Relaxed surfaces of Dy3CdO2B2H8FBr4 (P3)

Miller indices refer to the conventional cell with roughly a = 3.9 Å, c = 22.7 Å. A slab's termination, or an adsorbate's site, needn't be the most stable one. Unless it was free, the lattice is the bulk crystal's, which may come from another functional.

A (0001) slab (2 B, 4 Br, 1 Cd, 3 Dy, 1 F, 8 H and 2 O atoms), relaxed in r2SCAN+rVV10 with the first 14 atoms held:
21
Lattice="3.9394 0 0 -1.9697 3.4117 0 0 0 34.8435" pbc="T T F"
H 1.132 0.203 14.327
H 3.198 0.879 14.327
H 1.579 2.33 14.327
B 0 0 14.695
H 0 0 15.931
Dy 1.97 1.137 16.397
O 0 2.274 16.916
O 1.97 1.137 18.605
Dy 0 2.274 19.124
H 0 0 19.59
B 0 0 20.826
H 0.392 1.082 21.194
H -1.229 2.531 21.194
H 0.837 3.21 21.194
Br 0 2.274 7.673
Dy 0 0 9.598
F 1.97 1.137 9.599
Br 0 2.274 11.521
Br 1.97 1.137 24.006
Cd 0 2.274 25.594
Br 0 0 27.184

A (0001) slab (2 B, 4 Br, 1 Cd, 3 Dy, 1 F, 8 H and 2 O atoms), relaxed in r2SCAN+rVV10 with the first 9 atoms held:
21
Lattice="3.9394 0 0 -1.9697 3.4117 0 0 0 35.2185" pbc="T T F"
Dy 0 2.274 12.467
H 0 0 12.933
B 0 0 14.169
H 0.392 1.082 14.537
H -1.229 2.531 14.537
H 0.837 3.21 14.537
Br 1.97 1.137 17.341
Cd 0 2.274 18.929
Br 0 0 20.516
H 1.134 0.193 7.68
H 3.205 0.886 7.68
H 1.57 2.333 7.68
B 0 0 8.045
H 0 0 9.28
Dy 1.97 1.137 9.741
O 0 2.274 10.258
O 1.97 1.137 11.951
Br 0 2.274 23.689
Dy 0 0 25.613
F 1.97 1.137 25.612
Br 0 2.274 27.537

A (0001) slab (4 B, 8 Br, 2 Cd, 6 Dy, 2 F, 16 H and 4 O atoms), relaxed in r2SCAN+rVV10 with the first 22 atoms held:
42
Lattice="3.9394 0 0 -1.9697 3.4117 0 0 0 57.5245" pbc="T T F"
O 0 2.274 16.916
O 1.97 1.137 18.605
Dy 0 2.274 19.124
H 0 0 19.59
B 0 0 20.826
H 0.392 1.082 21.194
H -1.229 2.531 21.194
H 0.837 3.21 21.194
Br 1.97 1.137 23.998
Cd 0 2.274 25.586
Br 0 0 27.174
Br 0 2.274 30.351
Dy 0 0 32.278
F 1.97 1.137 32.278
Br 0 2.274 34.206
H 1.132 0.203 37.008
H 3.198 0.879 37.008
H 1.579 2.33 37.008
B 0 0 37.376
H 0 0 38.612
Dy 1.97 1.137 39.078
O 0 2.274 39.597
Br 0 2.274 7.674
Dy 0 0 9.599
F 1.97 1.137 9.6
Br 0 2.274 11.523
H 1.132 0.203 14.334
H 3.198 0.879 14.334
H 1.579 2.33 14.334
B 0 0 14.702
H 0 0 15.938
Dy 1.97 1.137 16.397
O 1.97 1.137 41.287
Dy 0 2.274 41.806
H 0 0 42.265
B 0 0 43.501
H 0.392 1.082 43.869
H -1.229 2.532 43.869
H 0.837 3.21 43.869
Br 1.97 1.137 46.685
Cd 0 2.274 48.273
Br 0 0 49.862

A (0001) slab (4 B, 8 Br, 2 Cd, 6 Dy, 2 F, 16 H and 4 O atoms), relaxed in r2SCAN+rVV10 with the first 22 atoms held:
42
Lattice="3.9394 0 0 -1.9697 3.4117 0 0 0 57.8995" pbc="T T F"
Br 1.97 1.137 17.341
Cd 0 2.274 18.929
Br 0 0 20.516
Br 0 2.274 23.694
Dy 0 0 25.621
F 1.97 1.137 25.621
Br 0 2.274 27.549
H 1.132 0.203 30.351
H 3.198 0.879 30.351
H 1.579 2.33 30.351
B 0 0 30.718
H 0 0 31.955
Dy 1.97 1.137 32.421
O 0 2.274 32.94
O 1.97 1.137 34.629
Dy 0 2.274 35.148
H 0 0 35.614
B 0 0 36.85
H 0.392 1.082 37.218
H -1.229 2.531 37.218
H 0.837 3.21 37.218
Br 1.97 1.137 40.022
H 1.135 0.188 7.678
H 3.209 0.889 7.678
H 1.565 2.335 7.678
B 0 0 8.043
H 0 0 9.278
Dy 1.97 1.137 9.741
O 0 2.274 10.259
O 1.97 1.137 11.95
Dy 0 2.274 12.468
H 0 0 12.929
B 0 0 14.164
H 0.39 1.083 14.531
H -1.227 2.533 14.531
H 0.837 3.208 14.531
Cd 0 2.274 41.61
Br 0 0 43.197
Br 0 2.274 46.378
Dy 0 0 48.302
F 1.97 1.137 48.301
Br 0 2.274 50.226
